Relaxed surfaces of Y3Si4 (Cmcm)

Miller indices refer to the conventional cell with roughly a = 4.0 Å, b = 10.5 Å, c = 13.7 Å. A slab's termination, or an adsorbate's site, needn't be the most stable one. Unless it was free, the lattice is the bulk crystal's, which may come from another functional.

A (112) slab (32 Si and 24 Y atoms), relaxed in r2SCAN with the first 21 atoms held:
56
Lattice="5.629 0 0 -2.7925 15.6043 0 0 0 28.0199" pbc="T T F"
Si 1.694 1.676 11.731
Si 0.338 3.643 12.217
Y -0.237 9.063 12.49
Y 2.497 11.413 12.52
Y 4.448 1.175 12.648
Y -1.078 14.43 12.619
Si 3.872 6.595 12.921
Si 2.516 8.563 13.408
Si 1.756 14.017 13.62
Y 1.078 5.978 13.811
Si 4.211 4.225 14.209
Si 0 12.027 14.209
Y 1.714 2.472 14.608
Si -1.756 10.037 14.799
Si -2.516 15.491 15.01
Si 4.549 1.855 15.497
Y 3.974 7.275 15.77
Y 1.078 9.624 15.799
Y 3.132 12.641 15.899
Y 0.237 14.991 15.928
Si 2.454 4.807 16.201
Si 1.271 7.709 7.901
Si 0.082 0.067 8.068
Y 4.403 6.107 8.131
Si 2.998 3.58 8.415
Si 1.416 13.751 8.515
Si 1.564 5.474 8.919
Y 1.289 10.765 9.122
Y 3.011 0.706 9.261
Y 0.172 2.935 9.261
Y -1.489 13.244 9.291
Si -0.287 8.326 9.676
Si -1.593 10.378 10
Si 0.29 0.183 10.44
Y 2.538 7.773 10.594
Si -0.081 6.049 10.98
Si 1.501 13.903 11.026
Y 3.112 4.268 11.318
Si -0.255 11.809 11.469
Si 1.077 6.779 16.691
Si 0.39 12.252 16.862
Y -0.4 4.185 17.094
Si 3.016 2.137 17.403
Si -1.162 10.454 17.649
Y 0.343 0.742 17.915
Si 2.371 8.175 18.13
Si 1.725 13.684 18.371
Si 3.184 0.026 18.815
Y 2.339 5.423 19.062
Y -0.446 7.852 19.092
Y 1.776 10.808 19.167
Y -1.11 13.169 19.167
Si 0.793 3.088 19.79
Si -0.548 5.016 19.971
Si -1.028 10.48 20.085
Y 3.645 2.455 20.193

A (132) slab (40 Si and 30 Y atoms), relaxed in r2SCAN:
70
Lattice="7.976 0 0 -1.9708 14.6791 0 0 0 27.2464" pbc="T T F"
Y 0.404 3.036 7.698
Si 2.481 5.05 7.785
Si 3.3 2.873 8.094
Y 5.309 5.157 8.345
Si 0.509 12.033 8.443
Y 5.682 12.397 8.35
Si 0.371 5.769 8.674
Si 7.415 0.58 8.782
Y 2.403 0.202 9.083
Si 3.398 14.056 9.15
Si 4.685 9.826 9.219
Y 2.745 7.533 9.284
Si 5.573 7.647 9.627
Y -0.356 9.6 9.623
Y 5.279 2.134 10.126
Si 7.345 4.136 10.206
Si 0.367 1.932 10.533
Y 2.64 11.504 10.514
Y 2.301 4.182 10.665
Si -0.327 12.421 10.655
Si 5.589 11.193 11.03
Si 4.696 5.903 11.101
Si 2.371 14.291 11.333
Y -0.355 6.655 11.642
Si 1.665 8.894 11.64
Y 5.335 14.033 11.617
Si 2.603 6.681 12.115
Y 4.681 8.759 12.159
Y 2.277 1.118 12.66
Si 4.305 3.244 12.728
Si 5.279 1.043 13.015
Y 7.287 3.236 13.08
Y -0.331 10.589 13.132
Si 2.607 10.341 13.337
Si 1.971 4.499 13.623
Si 4.973 11.838 13.623
Si -0.636 13.335 13.91
Y 2.302 13.087 14.114
Y 4.631 5.761 14.166
Si 6.638 7.954 14.231
Si -0.364 5.754 14.518
Y 1.664 7.879 14.586
Y 7.236 0.238 15.088
Si 1.338 2.316 15.131
Si 2.276 0.103 15.607
Y 4.297 2.342 15.605
Y 4.611 9.644 15.63
Si -0.401 9.386 15.913
Si 7.222 3.095 16.145
Si 4.357 12.484 16.216
Y 1.641 4.815 16.582
Si 2.298 11.255 16.591
Si 3.575 7.066 16.713
Y -0.669 12.173 16.733
Si 4.573 4.861 17.041
Y 6.638 6.864 17.121
Si 6.345 1.35 17.62
Y 2.327 14.076 17.623
Y 1.196 1.464 17.963
Si 5.262 13.85 18.028
Si 6.549 9.621 18.096
Y 1.538 8.796 18.163
Si 4.503 8.418 18.464
Si 3.57 3.228 18.572
Si 1.462 11.643 18.803
Y 6.609 3.841 18.901
Y 4.265 11.279 18.896
Si 0.642 6.124 19.152
Si 1.461 3.947 19.461
Y 3.538 5.961 19.549

A (132) slab (64 Si and 48 Y atoms), relaxed in r2SCAN:
112
Lattice="7.976 0 0 -1.9708 14.6791 0 0 0 34.6276" pbc="T T F"
Y 0.406 2.948 7.666
Si 2.48 4.966 7.744
Si 3.294 2.794 8.065
Y 5.313 5.07 8.316
Si 0.499 11.948 8.314
Y 5.682 12.327 8.258
Si 0.359 5.676 8.624
Si 7.427 0.495 8.755
Y 2.419 0.107 9.052
Si 4.667 9.762 9.128
Si 3.41 13.98 9.141
Y 2.734 7.474 9.199
Si 5.554 7.591 9.54
Y -0.371 9.529 9.513
Y 5.29 2.041 10.079
Si 7.353 4.053 10.187
Y 2.614 11.432 10.432
Si 0.376 1.839 10.506
Si -0.339 12.316 10.526
Y 2.302 4.109 10.635
Si 5.581 11.114 10.936
Si 4.659 5.879 11.033
Si 2.4 14.21 11.328
Y -0.393 6.606 11.56
Si 1.632 8.844 11.565
Y 5.359 13.94 11.607
Si 2.562 6.633 12.034
Y 4.639 8.714 12.079
Y 2.291 1.067 12.637
Si 4.353 3.17 12.625
Si 5.307 0.977 13.012
Y 7.316 3.181 13.063
Y -0.37 10.544 13.078
Si 2.548 10.273 13.272
Si 2.258 3.938 13.688
Si -0.656 13.32 13.861
Si 5.212 12.061 14.022
Y 4.631 5.673 14.082
Y 2.327 13.024 14.105
Si 6.586 7.927 14.154
Si -0.376 5.74 14.434
Y 1.657 7.814 14.505
Y 7.224 0.264 15.149
Si 1.319 2.239 15.186
Si 2.278 0.059 15.547
Y 4.258 2.276 15.534
Y 4.616 9.648 15.608
Si 6.673 3.984 15.933
Si -0.378 9.331 15.857
Si 4.32 12.467 16.308
Y 1.618 4.777 16.547
Si 2.247 11.177 16.523
Si 3.621 6.992 16.571
Y -0.699 12.127 16.563
Si 4.585 4.779 16.978
Y 6.669 6.82 16.998
Si 6.301 1.377 17.65
Y 2.246 14.016 17.629
Y 1.291 1.38 18.081
Y 1.638 8.708 18.065
Si 6.668 9.659 18.105
Si 5.294 13.843 18.057
Si 4.595 8.368 18.32
Si 4.213 2.172 18.694
Si 1.317 11.504 18.771
Y 4.299 11.187 19.02
Y 6.628 3.88 19.094
Si 0.632 6.098 19.08
Si 1.591 3.917 19.442
Y 3.661 5.892 19.479
Y -0.719 13.021 20.123
Si 3.285 0.416 20.193
Y 6.254 0.484 20.546
Y 6.588 7.811 20.522
Si 2.329 12.908 20.474
Si 3.703 8.775 20.606
Si 1.595 7.516 20.766
Si 0.651 2.219 20.939
Si 6.367 10.562 21.356
Y 1.309 10.291 21.55
Y 3.569 2.976 21.565
Si 5.579 5.179 21.616
Si 6.533 2.986 22.002
Y 0.619 5.089 21.991
Y 4.276 12.121 22.549
Si -1.623 14.202 22.593
Y 3.556 6.896 23.021
Si -0.693 11.991 23.063
Y 1.332 14.23 23.068
Si 6.515 6.626 23.299
Si 6.227 0.278 23.594
Si 3.334 9.721 23.692
Y 0.608 2.047 23.993
Si 2.534 4.317 24.122
Si 1.278 8.519 24.101
Y 6.301 9.403 24.195
Si 3.533 2.103 24.44
Y 5.596 4.116 24.548
Y 1.31 11.307 25.114
Si 3.36 13.245 25.087
Y 6.181 13.361 25.429
Si 5.505 6.855 25.487
Si 4.248 11.073 25.5
Y 0.491 6.05 25.576
Si 3.458 5.661 25.872
Si 2.551 0.48 26.004
Y 5.573 1.086 26.312
Si 0.44 8.887 26.313
Y 3.233 8.508 26.369
Si -0.385 3.362 26.563
Si 0.43 1.191 26.883
Y 2.503 3.209 26.962

A (112) slab (32 Si and 24 Y atoms), relaxed in r2SCAN with the first 20 atoms held:
56
Lattice="5.629 0 0 -2.7925 15.6043 0 0 0 28.4184" pbc="T T F"
Si 4.549 1.855 12.217
Y 3.974 7.275 12.49
Y 1.078 9.624 12.52
Y 3.132 12.641 12.619
Y 0.237 14.991 12.648
Si 2.454 4.807 12.921
Si 1.098 6.774 13.408
Si 0.338 12.228 13.62
Y -0.34 4.189 13.811
Si 2.793 2.436 14.209
Si -1.418 10.239 14.209
Y 0.296 0.683 14.608
Si 2.454 8.249 14.799
Si 1.694 13.703 15.01
Si 3.131 0.066 15.497
Y 2.556 5.486 15.77
Y -0.34 7.836 15.799
Y 1.714 10.853 15.899
Y -1.181 13.202 15.928
Si 1.036 3.018 16.201
Si -0.176 5.94 7.911
Y 3.036 4.3 8.132
Si -0.361 11.781 8.346
Si 1.666 1.731 8.429
Si 0.236 3.695 8.909
Y -0.244 8.988 9.152
Y 2.455 11.454 9.237
Y 4.467 1.256 9.34
Y -1.043 14.433 9.303
Si 3.886 6.512 9.697
Si 2.561 8.582 10.003
Si 1.793 14.097 10.261
Y 1.088 6.001 10.597
Si -0.236 11.811 10.767
Si 4.186 4.202 10.967
Y 1.708 2.5 11.319
Si -1.781 9.996 11.51
Si -2.516 15.48 11.705
Si -0.311 4.983 16.718
Si -1.121 10.427 16.882
Y 3.817 2.393 17.095
Si 2.732 8.391 17.422
Si 1.094 0.944 17.535
Y 1.721 14.475 17.902
Si 1.075 6.486 17.985
Si 0.227 11.832 18.369
Si -1.081 13.732 18.908
Y 3.937 5.956 19.144
Y 0.057 8.981 19.122
Y 1.069 3.737 19.165
Y 2.974 11.3 19.174
Si 5.146 1.249 19.593
Si 3.813 3.159 19.991
Si 2.769 8.477 19.964
Y 2.314 0.627 20.137
Si 1.258 6.576 20.364

A (001) slab (32 Si and 24 Y atoms), relaxed in r2SCAN:
56
Lattice="5.629 0 0 2.7925 7.4712 0 0 0 42.6988" pbc="T T F"
Si 8.054 7.347 7.893
Y 5.161 6.366 8.624
Si 3.745 1.449 8.798
Y 1.011 2.422 8.773
Si 2.248 5.128 8.76
Si 6.551 4.678 10.749
Si 2.433 0.884 10.804
Y 3.803 3.599 10.777
Y 8.06 7.311 10.853
Si 3.754 1.472 12.775
Si 2.372 5.123 12.758
Y 0.971 2.507 12.949
Y 5.202 6.266 12.975
Si 8.069 7.331 13.854
Si 4.646 3.911 14.76
Y 1.905 4.985 15.646
Y 3.34 1.275 15.677
Si 6.192 2.329 15.867
Si 4.736 6.107 15.877
Y 0.465 0.179 17.805
Si 1.895 2.897 17.825
Y 4.658 3.911 17.812
Si 6.154 6.567 17.827
Si 6.186 2.318 19.773
Si 4.722 6.108 19.76
Y 3.325 1.268 19.989
Y 1.894 4.981 20.018
Si 4.648 3.911 20.84
Si 7.984 7.296 21.859
Y 6.515 2.468 22.709
Y 5.11 6.226 22.68
Si 3.654 1.417 22.926
Si 2.281 5.099 22.939
Si 2.316 0.839 24.874
Y 3.746 3.556 24.893
Si 6.478 4.64 24.872
Y 7.974 7.296 24.887
Si 3.648 1.407 26.832
Si 2.267 5.1 26.822
Y 6.5 2.46 27.022
Y 5.098 6.222 27.053
Si 7.986 7.296 27.938
Si 4.563 3.876 28.845
Y 7.43 4.941 29.723
Y 3.24 1.229 29.75
Si 6.085 2.263 29.924
Si 4.631 6.083 29.941
Y 4.572 3.896 31.846
Y 0.408 0.136 31.921
Si 1.778 2.851 31.895
Si 6.081 6.529 31.95
Y 3.2 1.313 33.925
Si 6.095 2.286 33.901
Si 4.755 6.079 33.938
Y 1.843 4.841 34.075
Si 4.579 3.86 34.806

A (011) slab (24 Si and 18 Y atoms), relaxed in r2SCAN:
42
Lattice="3.9958 0 0 0 17.2757 0 0 0 28.4311" pbc="T T F"
Si 0 2.596 7.707
Y 1.998 0.552 8.195
Y 1.998 12.41 8.532
Y 1.998 4.144 9.248
Si 0 1.982 9.975
Si 0 10.917 10.018
Si 0 16.791 10.025
Si 1.998 15.105 10.096
Si 0 13.405 10.202
Si 0 6.35 10.366
Y 1.998 8.727 10.65
Si 1.998 5.935 11.734
Y 1.998 0.815 11.881
Y 1.998 12.19 12
Y 0 3.816 12.275
Si 0 10.089 12.385
Y 0 15.189 12.534
Y 0 7.402 13.467
Si 1.998 2.802 14.121
Si 1.998 5.266 14.067
Si 0 0.98 14.216
Si 1.998 9.618 14.216
Si 1.998 16.434 14.311
Si 1.998 13.971 14.364
Y 0 11.835 14.964
Y 0 4.048 15.897
Si 0 9.148 16.047
Y 0 15.42 16.156
Y 1.998 7.047 16.431
Y 1.998 1.146 16.55
Si 1.998 13.301 16.698
Y 1.998 10.509 17.781
Si 0 12.886 18.065
Si 0 5.831 18.229
Si 1.998 4.131 18.335
Si 0 2.446 18.406
Si 0 8.32 18.413
Si 0 17.254 18.456
Y 1.998 15.093 19.183
Y 1.998 6.826 19.899
Y 1.998 1.409 20.236
Si 0 16.64 20.724

A (113) slab (64 Si and 48 Y atoms), relaxed in r2SCAN:
112
Lattice="5.629 0 0 -2.7487 35.3987 0 0 0 26.8655" pbc="T T F"
Si 2.309 15.579 7.785
Si 0.901 10.322 8.101
Si 1.618 33.404 8.123
Si -2.488 35.322 8.123
Y 2.362 12.77 8.223
Si -0.134 28.059 8.229
Y 1.401 30.507 8.4
Y -0.497 15.112 8.683
Si -0.457 12.109 8.917
Y -1.291 32.758 8.871
Y 3.712 9.489 8.957
Y 2.628 27.216 9.037
Si -1.469 29.827 9.043
Si 3.301 3.151 9.089
Si 0.806 8.177 9.097
Si 1.985 20.864 9.064
Si -0.312 25.881 9.185
Y 3.212 0.294 9.437
Y 4.806 5.716 9.361
Y 1.916 17.935 9.353
Y 3.516 23.485 9.354
Y 0.442 2.462 9.766
Si 1.993 4.946 9.823
Y -0.852 20.292 9.786
Si 0.709 22.697 9.84
Si 2.378 15.086 10.149
Si -0.871 17.466 10.264
Si -2.291 34.972 10.489
Si 1.6 33.002 10.624
Si 0.84 13.267 10.693
Si -0.087 31.007 10.826
Si -0.537 7.955 11.111
Y 0.987 10.454 11.106
Si -1.71 25.643 11.199
Y -0.139 28.156 11.227
Y 3.709 12.729 11.555
Y 2.718 30.38 11.681
Si 0.495 4.748 11.756
Y 2.319 7.125 11.778
Si -0.831 22.526 11.774
Y 1.094 24.83 11.838
Si 3.75 9.786 11.874
Si 0.477 18.553 11.917
Si 1.868 0.834 12.005
Si 2.586 27.47 11.974
Y 3.33 3.501 12.094
Y 1.984 21.231 12.089
Y 0.322 15.628 12.297
Y -0.892 33.308 12.439
Y 3.2 17.849 12.707
Si 0.481 2.599 12.823
Si -0.883 20.321 12.773
Y 4.608 0.142 12.857
Si 3.161 15.034 13.232
Si 1.208 12.929 13.345
Si 1.971 32.675 13.305
Si 0.254 30.708 13.52
Si -0.508 10.961 13.561
Si -1.699 28.603 13.633
Si 3.729 5.64 14.042
Y -0.397 8.096 14.009
Si 2.345 23.316 14.092
Y -1.738 25.787 14.158
Y 2.354 10.329 14.427
Y 1.14 28.009 14.569
Y 0.881 4.737 14.771
Y -0.522 22.406 14.776
Si 2.343 7.404 14.861
Si -1.123 16.167 14.892
Si 0.985 25.084 14.948
Y 0.368 18.807 15.027
Si -2.287 33.851 14.992
Y 1.891 1.113 15.088
Si 3.716 3.491 15.109
Si 2.293 21.111 15.092
Y 4.373 13.256 15.184
Y -2.247 30.908 15.311
Y 1.601 15.481 15.638
Si 3.173 17.994 15.666
Si 4.747 0.283 15.755
Y 0.475 33.183 15.759
Si 1.549 12.63 16.04
Si -0.138 10.635 16.242
Si 0.622 30.37 16.173
Si 3.753 8.665 16.376
Si 2.333 26.171 16.601
Si -0.916 28.551 16.717
Si 2.218 3.292 17.043
Si 0.753 20.939 17.026
Y 3.769 5.776 17.1
Y 2.314 23.345 17.08
Y 0.999 7.944 17.429
Y 5.034 2.522 17.505
Y 3.575 20.152 17.511
Y -0.454 25.702 17.513
Si 1.774 17.756 17.681
Si 3.405 0.061 17.769
Si 0.91 5.087 17.777
Si 2.931 13.81 17.823
Y -1.166 16.421 17.829
Si -0.523 22.773 17.801
Si 1.919 31.527 17.949
Y -2.25 34.147 17.908
Y 2.753 10.879 17.995
Y 1.959 28.525 18.183
Y 0.061 13.13 18.466
Si 1.596 15.578 18.637
Y -0.9 30.867 18.643
Si 3.95 8.315 18.742
Si -0.156 10.233 18.742
Si 0.561 33.315 18.765
Si -0.847 28.058 19.081

A (131) slab (32 Si and 24 Y atoms), relaxed in r2SCAN with the first 21 atoms held:
56
Lattice="7.976 0 0 3.0026 13.9508 0 0 0 25.2964" pbc="T T F"
Si 7.706 10.928 10.621
Si 1.209 3.884 10.98
Y 7.111 1.833 11.264
Y 4.181 3.93 11.353
Si 2.166 1.753 11.68
Si 6.944 5.232 11.724
Si 3.747 8.711 11.769
Y 1.731 6.533 12.095
Y 6.777 8.631 12.184
Si 4.704 6.58 12.469
Si 9.185 13.486 12.828
Y 9.707 10.612 12.88
Si 6.944 11.958 13.019
Si 4.704 10.43 13.21
Y 4.181 13.304 13.157
Si 6.182 3.385 13.569
Y 4.109 1.334 13.853
Y 1.179 3.432 13.942
Si 7.139 1.254 14.269
Si 3.942 4.733 14.313
Si 8.72 8.213 14.358
Si 4.393 0.518 7.66
Y 7.664 11.612 7.808
Y 7.264 0.166 8.062
Si 2.505 11.271 8.067
Si 5.28 13.429 8.125
Si 4.36 4.422 8.416
Y 2.244 2.376 8.601
Y 7.22 4.485 8.879
Si 5.239 2.262 9.048
Si 2.226 5.318 9.189
Si 6.757 9.213 9.168
Y 4.751 7.037 9.594
Y 9.666 9.021 9.583
Si 7.602 7.075 9.915
Y 4.677 11.105 10.125
Si 9.738 12.165 10.193
Si 1.248 0.059 10.266
Y 7.213 13.824 10.579
Y 6.693 6.032 14.65
Y 3.759 8.154 14.852
Si 1.7 6.093 15.036
Si 3.699 11.179 15.355
Si 6.263 12.97 15.41
Y 6.639 10.091 15.471
Y 9.132 12.811 15.665
Si 9.585 9.906 15.846
Si 3.257 2.814 16.165
Y 1.254 0.773 16.382
Y 6.139 2.924 16.477
Si 4.181 0.72 16.807
Si 8.644 4.707 16.811
Si 5.731 7.711 16.977
Y 3.698 5.46 17.109
Y 8.645 7.599 17.34
Si 6.544 5.589 17.59

A (113) slab (32 Si and 24 Y atoms), relaxed in r2SCAN with the first 23 atoms held:
56
Lattice="5.629 0 0 -1.3743 17.6993 0 0 0 26.6549" pbc="T T F"
Si -0.338 7.87 11.161
Y 1.181 10.375 11.195
Y 3.915 12.678 11.659
Y 2.497 7.098 11.92
Si 1.694 0.89 11.971
Si 0 5.302 11.987
Si 3.934 9.713 12.004
Y 3.132 3.505 12.054
Y 0.34 15.625 12.316
Y 4.448 0.229 12.78
Si 0.338 2.734 12.813
Si 3.175 15.033 13.222
Si 1.418 12.969 13.433
Si -0.338 10.904 13.643
Si 3.872 5.504 14.052
Y -0.237 8.01 14.086
Y 2.497 10.313 14.55
Y 1.078 4.733 14.812
Y 1.714 1.14 14.945
Si 4.211 2.936 14.878
Si 2.516 7.348 14.895
Si -1.098 16.224 14.862
Y 4.551 13.259 15.207
Si 2.848 15.725 8.127
Si -1.275 17.662 8.072
Si 1.155 10.299 8.227
Y 2.652 12.772 8.368
Y -0.068 15.06 8.844
Y 3.945 9.467 9.04
Si -0.209 12.094 9.017
Si 3.096 3.25 9.094
Si 1.055 8.063 9.143
Y 4.61 5.786 9.298
Y 3.045 0.345 9.388
Y 0.249 2.541 9.763
Si 1.75 5.04 9.837
Si -1.072 17.335 10.431
Si 2.897 15.357 10.629
Si 1.13 13.265 10.777
Y 1.666 15.533 15.65
Si 4.554 0.372 15.664
Si 1.81 12.697 16.067
Si 0.267 10.802 16.544
Si 3.818 8.484 16.556
Y 3.868 5.621 16.999
Si 2.348 3.21 17.067
Y 1.013 7.986 17.457
Y 5.157 2.464 17.567
Si 3.194 0.159 17.671
Si 1.021 5.051 17.787
Si 3.119 13.863 17.84
Y -1.055 16.484 17.78
Y 3.203 10.871 18.084
Y 0.308 13.197 18.514
Si 1.759 15.668 18.628
Si 0.406 10.373 18.934

A (115) slab (40 Si and 30 Y atoms), relaxed in r2SCAN with the first 25 atoms held:
70
Lattice="5.629 0 0 1.4621 23.1634 0 0 0 26.6645" pbc="T T F"
Si 1.756 10.154 11.434
Y 1.078 5.251 11.542
Y 1.655 13.067 11.728
Y 5.969 16.421 11.844
Si 2.498 20.871 12.069
Si 2.836 18.178 12.228
Si 3.175 15.485 12.387
Y 5.333 19.934 12.611
Y 2.556 0.125 12.727
Y 3.132 7.941 12.913
Si 2.454 3.038 13.021
Si 4.211 5.09 13.332
Si 3.113 10.898 13.32
Si 6.771 22.445 13.345
Si 5.967 7.142 13.644
Y 5.289 2.239 13.751
Y 5.866 10.055 13.938
Y 4.551 13.409 14.053
Si 6.709 17.858 14.278
Si 1.418 15.166 14.437
Si 1.756 12.473 14.596
Y 3.915 16.922 14.821
Y 2.599 20.276 14.936
Y 1.714 4.928 15.123
Si 1.036 0.026 15.23
Si 4.012 3.784 7.656
Y 1.254 2.893 8.202
Y 5.472 6.197 8.368
Y 5.947 13.852 8.615
Si 2.66 5.389 8.777
Si 5.567 9.08 8.755
Si 5.993 16.771 8.875
Si 1.595 11.156 9.245
Si 3.198 13.151 9.167
Y 2.694 8.312 9.365
Y 3.123 16.057 9.502
Y 1.851 19.271 9.733
Si 2.38 0.731 9.812
Si 4.664 18.404 10.036
Si 3.886 21.485 10.192
Y 6.742 22.9 10.439
Y 3.956 3.171 10.532
Y 4.523 10.986 10.665
Si 3.9 6.046 10.83
Si 5.557 8.051 11.007
Si 1.076 2.294 11.094
Si 4.5 13.915 11.097
Si 1.682 7.893 15.537
Si 5.386 19.443 15.564
Si 2.935 2.188 15.722
Si 4.557 4.153 15.841
Y 5.356 22.383 16.033
Y 4.446 6.993 16.06
Y 3.117 10.396 16.297
Si 5.934 11.92 16.499
Si 5.241 14.934 16.614
Si 6.011 9.488 16.846
Y 2.423 14.062 16.939
Y 1.138 17.284 17.159
Y 0.157 1.902 17.32
Si 2.628 22.181 17.416
Si 6.684 20.191 17.498
Si 3.901 16.567 17.783
Si 2.93 1.171 17.95
Si 5.858 4.887 17.869
Y 3.933 19.489 18.045
Y 3.007 4.044 18.306
Y 1.705 7.465 18.429
Si 4.452 8.77 18.483
Si 4.466 6.465 19

A (001) slab with C added as an adsorbate (1 C, 16 Si and 12 Y atoms), relaxed in RPBE with the first 23 atoms held:
29
Lattice="5.6699 0 0 -2.8341 7.4996 0 0 0 29.143" pbc="T T F"
Si 0.239 0.079 6.919
Y 3.167 1.065 7.672
Si 0.423 2.316 7.789
Y 1.695 5.027 7.81
Si -1.066 5.992 7.834
Si 1.774 2.762 9.785
Y -1.131 3.836 9.847
Si 0.262 6.565 9.848
Y 0.255 0.119 9.931
Si 0.336 2.318 11.849
Y 1.755 4.943 11.936
Si -1.057 5.981 11.863
Y 3.15 1.185 11.974
Si 0.17 0.07 13.115
Si 4.083 3.68 13.528
Y 1.103 2.565 14.669
Y -0.337 6.306 14.707
Si 3.916 1.431 14.794
Si 2.476 5.268 14.78
Y 3.998 3.631 16.712
Si 1.157 4.685 16.795
Y 2.55 7.413 16.796
Si 2.479 0.988 16.858
C 1.818 0.712 18.665
Si 2.479 5.267 18.752
Si 3.685 1.41 18.87
Y -0.312 6.083 18.955
Y 0.978 2.757 19.103
Si 3.827 3.597 19.835

A (001) slab with C added as an adsorbate (1 C, 16 Si and 12 Y atoms), relaxed in RPBE with the first 23 atoms held:
29
Lattice="5.6699 0 0 -2.8341 7.4996 0 0 0 29.143" pbc="T T F"
Si 0.239 0.079 6.919
Y 3.167 1.065 7.672
Si 0.423 2.316 7.789
Y 1.695 5.027 7.81
Si -1.066 5.992 7.834
Si 1.774 2.762 9.785
Y -1.131 3.836 9.847
Si 0.262 6.565 9.848
Y 0.255 0.119 9.931
Si 0.336 2.318 11.849
Y 1.755 4.943 11.936
Si -1.057 5.981 11.863
Y 3.15 1.185 11.974
Si 0.17 0.07 13.115
Si 4.083 3.68 13.528
Y 1.103 2.565 14.669
Y -0.337 6.306 14.707
Si 3.916 1.431 14.794
Si 2.476 5.268 14.78
Y 3.998 3.631 16.712
Si 1.157 4.685 16.795
Y 2.55 7.413 16.796
Si 2.479 0.988 16.858
Si 2.7 5.351 18.644
Si 3.742 1.468 18.887
Y 1.041 2.657 18.954
Y 0.065 5.992 19.286
Si 3.577 3.693 20.13
C 1.842 4.56 20.13

A (001) slab with C added as an adsorbate (1 C, 16 Si and 12 Y atoms), relaxed in RPBE with the first 23 atoms held:
29
Lattice="5.6699 0 0 -2.8341 7.4996 0 0 0 29.143" pbc="T T F"
Si 0.239 0.079 6.919
Y 3.167 1.065 7.672
Si 0.423 2.316 7.789
Y 1.695 5.027 7.81
Si -1.066 5.992 7.834
Si 1.774 2.762 9.785
Y -1.131 3.836 9.847
Si 0.262 6.565 9.848
Y 0.255 0.119 9.931
Si 0.336 2.318 11.849
Y 1.755 4.943 11.936
Si -1.057 5.981 11.863
Y 3.15 1.185 11.974
Si 0.17 0.07 13.115
Si 4.083 3.68 13.528
Y 1.103 2.565 14.669
Y -0.337 6.306 14.707
Si 3.916 1.431 14.794
Si 2.476 5.268 14.78
Y 3.998 3.631 16.712
Si 1.157 4.685 16.795
Y 2.55 7.413 16.796
Si 2.479 0.988 16.858
Si 2.416 5.329 18.833
Si 3.888 1.325 18.855
Y 1.072 2.663 18.939
Y -0.29 6.219 18.933
C 1.941 7.159 19.132
Si 3.944 3.607 19.777

A (010) slab with C added as an adsorbate (1 C, 32 Si and 24 Y atoms), relaxed in RPBE with the first 36 atoms held:
57
Lattice="8.0173 0 0 0 13.843 0 0 0 25.9075" pbc="T T F"
Y 0 10.382 6.685
Y 4.009 10.382 6.772
Si 0 7.354 6.907
Si 0 13.41 6.907
Si 2.037 8.446 7.528
Si 5.98 8.446 7.528
Si 2.037 12.319 7.528
Si 5.98 12.319 7.528
Y 1.908 1.355 8.366
Y 6.109 1.355 8.366
Y 1.908 5.566 8.366
Y 6.109 5.566 8.366
Si 4.009 3.461 8.886
Si 0 3.461 9.023
Si 1.992 10.382 9.055
Si 6.026 10.382 9.055
Y 0 8.314 9.831
Y 4.009 8.292 9.831
Y 0 12.451 9.831
Y 4.009 12.473 9.831
Si 4.009 1.492 10.449
Si 4.009 5.43 10.449
Si 0 1.466 10.574
Si 0 5.455 10.574
Y 2.024 3.461 11.338
Y 5.994 3.461 11.338
Si 1.985 0 11.704
Si 6.032 0 11.704
Si 1.985 6.921 11.704
Si 6.032 6.921 11.704
Y 2.024 10.382 12.07
Y 5.994 10.382 12.07
Si 0 8.388 12.834
Si 0 12.377 12.834
Si 4.009 8.413 12.959
Si 4.009 12.351 12.959
Y 0.026 1.413 13.579
Y 4.017 1.395 13.571
Y 0.026 5.508 13.579
Y 4.017 5.527 13.571
Si 2.022 3.461 14.362
Si 6.053 3.461 14.355
Si 4.146 10.382 14.617
Si 7.872 10.382 14.569
C 6.016 10.382 14.925
Y 6.1 8.082 15.002
Y 1.901 8.28 15.047
Y 1.901 12.484 15.047
Y 6.1 12.682 15.002
Si 2.08 1.514 15.865
Si 6.033 1.598 15.924
Si 6.033 5.324 15.924
Si 2.08 5.407 15.865
Si 0.047 0.473 16.533
Si 0.047 6.449 16.533
Y 4.028 3.461 16.65
Y 0.068 3.461 16.758

A (010) slab with C added as an adsorbate (1 C, 32 Si and 24 Y atoms), relaxed in RPBE with the first 36 atoms held:
57
Lattice="8.0173 0 0 0 13.843 0 0 0 25.9075" pbc="T T F"
Y 0 10.382 6.685
Y 4.009 10.382 6.772
Si 0 7.354 6.907
Si 0 13.41 6.907
Si 2.037 8.446 7.528
Si 5.98 8.446 7.528
Si 2.037 12.319 7.528
Si 5.98 12.319 7.528
Y 1.908 1.355 8.366
Y 6.109 1.355 8.366
Y 1.908 5.566 8.366
Y 6.109 5.566 8.366
Si 4.009 3.461 8.886
Si 0 3.461 9.023
Si 1.992 10.382 9.055
Si 6.026 10.382 9.055
Y 0 8.314 9.831
Y 4.009 8.292 9.831
Y 0 12.451 9.831
Y 4.009 12.473 9.831
Si 4.009 1.492 10.449
Si 4.009 5.43 10.449
Si 0 1.466 10.574
Si 0 5.455 10.574
Y 2.024 3.461 11.338
Y 5.994 3.461 11.338
Si 1.985 0 11.704
Si 6.032 0 11.704
Si 1.985 6.921 11.704
Si 6.032 6.921 11.704
Y 2.024 10.382 12.07
Y 5.994 10.382 12.07
Si 0 8.388 12.834
Si 0 12.377 12.834
Si 4.009 8.413 12.959
Si 4.009 12.351 12.959
Y 4.008 1.335 13.608
Y 0 1.362 13.61
Y 0 5.559 13.61
Y 4.008 5.587 13.608
Si 0.001 10.382 14.037
Si 1.984 3.461 14.384
Si 6.034 3.461 14.385
Si 4.008 10.382 14.493
Y 1.761 8.505 15.261
Y 6.258 8.508 15.263
Y 1.76 12.258 15.262
Y 6.258 12.258 15.262
Si 2.048 1.503 15.9
Si 5.969 1.502 15.9
Si 2.048 5.419 15.9
Si 5.969 5.419 15.9
C 8.016 10.383 15.857
Si 0 0.476 16.558
Si 0 6.446 16.558
Y -0.001 3.461 16.744
Y 4.009 3.461 16.651
